Relaxed crystal structures

LuTl3 (Pm-3m), relaxed in r2SCAN:
{"group": "Pm-3m", "cell": {"a": 4.692}, "sites": [["Lu", "1a", 0, 0, 0], ["Tl", "3c", 0, 0.5, 0.5]]}

LuGa3 (Pm-3m), relaxed in r2SCAN:
{"group": "Pm-3m", "cell": {"a": 4.163}, "sites": [["Lu", "1a", 0, 0, 0], ["Ga", "3c", 0, 0.5, 0.5]]}

La3Lu (Pm-3m), relaxed in r2SCAN:
{"group": "Pm-3m", "cell": {"a": 5.197}, "sites": [["Lu", "1a", 0, 0, 0], ["La", "3c", 0, 0.5, 0.5]]}

LuRhH3 (Pm-3m), relaxed in r2SCAN:
{"group": "Pm-3m", "cell": {"a": 3.6}, "sites": [["Lu", "1a", 0, 0, 0], ["Rh", "1b", 0.5, 0.5, 0.5], ["H", "3c", 0, 0.5, 0.5]]}

LuIrH3 (Pm-3m), relaxed in r2SCAN:
{"group": "Pm-3m", "cell": {"a": 3.626}, "sites": [["Lu", "1a", 0, 0, 0], ["Ir", "1b", 0.5, 0.5, 0.5], ["H", "3c", 0, 0.5, 0.5]]}

La5LuIn2 (I4/mmm), relaxed in r2SCAN:
{"group": "I4/mmm", "cell": {"a": 7.05, "c": 10.209}, "sites": [["Lu", "2a", 0, 0, 0], ["La", "2b", 0, 0, 0.5], ["In", "4c", 0, 0.5, 0], ["La", "8f", 0.25, 0.25, 0.25]]}

La5LuIn2 (Pmmm), relaxed in r2SCAN:
{"group": "Pmmm", "cell": {"a": 9.968, "b": 4.949, "c": 5.122}, "sites": [["Lu", "1a", 0, 0, 0], ["La", "1b", 0.5, 0, 0], ["In", "2k", 0.2417, 0.5, 0], ["La", "2j", 0.2386, 0, 0.5], ["La", "1g", 0, 0.5, 0.5], ["La", "1h", 0.5, 0.5, 0.5]]}

La6LuIn (Fm-3m), relaxed in r2SCAN:
{"group": "Fm-3m", "cell": {"a": 10.265}, "sites": [["Lu", "4a", 0, 0, 0], ["In", "4b", 0.5, 0.5, 0.5], ["La", "24d", 0, 0.25, 0.25]]}

La7Lu (Fm-3m), relaxed in LDA:
{"group": "Fm-3m", "cell": {"a": 10.018}, "sites": [["Lu", "4a", 0, 0, 0], ["La", "4b", 0.5, 0.5, 0.5], ["La", "24d", 0, 0.25, 0.25]]}

La7Lu (Fm-3m), relaxed in r2SCAN:
{"group": "Fm-3m", "cell": {"a": 10.472}, "sites": [["Lu", "4a", 0, 0, 0], ["La", "4b", 0.5, 0.5, 0.5], ["La", "24d", 0, 0.25, 0.25]]}
